Crystal record: MgCd2HgO4 (Cmmm)

MgCd2HgO4 was built from MgCd3O4 (Cmmm; itself a constructed crystal) by replacing 33.3% of the Cd by Hg in an ordered pattern.

Our DFT code relaxed the cell in r2SCAN, with our DFT code's soft PAW datasets, plane waves to 500 eV, Gaussian smearing of 0.1 eV. A copy was also relaxed with the hybrid HSE06 (our DFT code) and PBEsol (our DFT code).

Computing times, on virtual CPUs of a shared AMD EPYC server
Method | k-points | One run
r2SCAN (our DFT code) | 8×8×12 | 84 s on 1 CPU
r2SCAN (VASP) | 8×8×12 | not given
PBEsol (our DFT code) | 8×8×12 | 75 s on 1 CPU
r2SCAN+D3(BJ) (VASP) | 8×8×12 | not given
TASK (VASP) | 8×8×12 | not given
r2SCANh (VASP) | 3×3×5 | not given
HSE06 (our DFT code) | 8×8×11 | 48 s on 8 CPUs
One run is the wall time to compute the 8-atom cell from scratch, at fixed geometry with those k-points, plus any analysis of its bands, orbitals and charges, which differs between methods. Semilocal runs correct the energies, forces and stresses of r2SCANh (VASP) for a coarse k-mesh, and a single run's time leaves them out.

A machine-learned potential finds that this structure, once disturbed, distorts and gains at least 18 meV per atom. Spin-orbit coupling is left out of the properties listed below, though the crystal holds Hg.

{"space_group": "Cmmm (No. 65)", "abc_angstrom": [6.528, 9.415, 3.249], "angles": [90, 90, 90], "sites": [["O", "4h", 0.227, 0, 0.5], ["O", "4i", 0, 0.227, 0], ["Mg", "2a", 0, 0, 0], ["Hg", "2b", 0, 0.5, 0], ["Cd", "4f", 0.25, 0.25, 0.5]]}

Mg has 6 O at 2.14 to 2.20 Å; Cd has 6 O at 2.31 to 2.36 Å; Hg has 6 O at 2.41 to 2.57 Å.

Property | Method and value
Band gap (eV) | r2SCAN gives 0.00, HSE06 gives 0.81, PBEsol gives 0.00
Formation energy (eV/atom) | r2SCAN gives −1.372, HSE06 gives −1.176, PBEsol gives −1.230
Volume per atom (Å³) | r2SCAN gives 12.48, HSE06 gives 12.45, PBEsol gives 12.39
Harmonic-mean electron mass (m_e) | HSE06 gives 0.188

It has no band gap in r2SCAN.

At 0 K, r2SCAN finds it unstable, with imaginary vibration at the zone centre (down to 80i cm⁻¹), though local-orbital WC in the program SIESTA finds no imaginary vibration at the zone centre.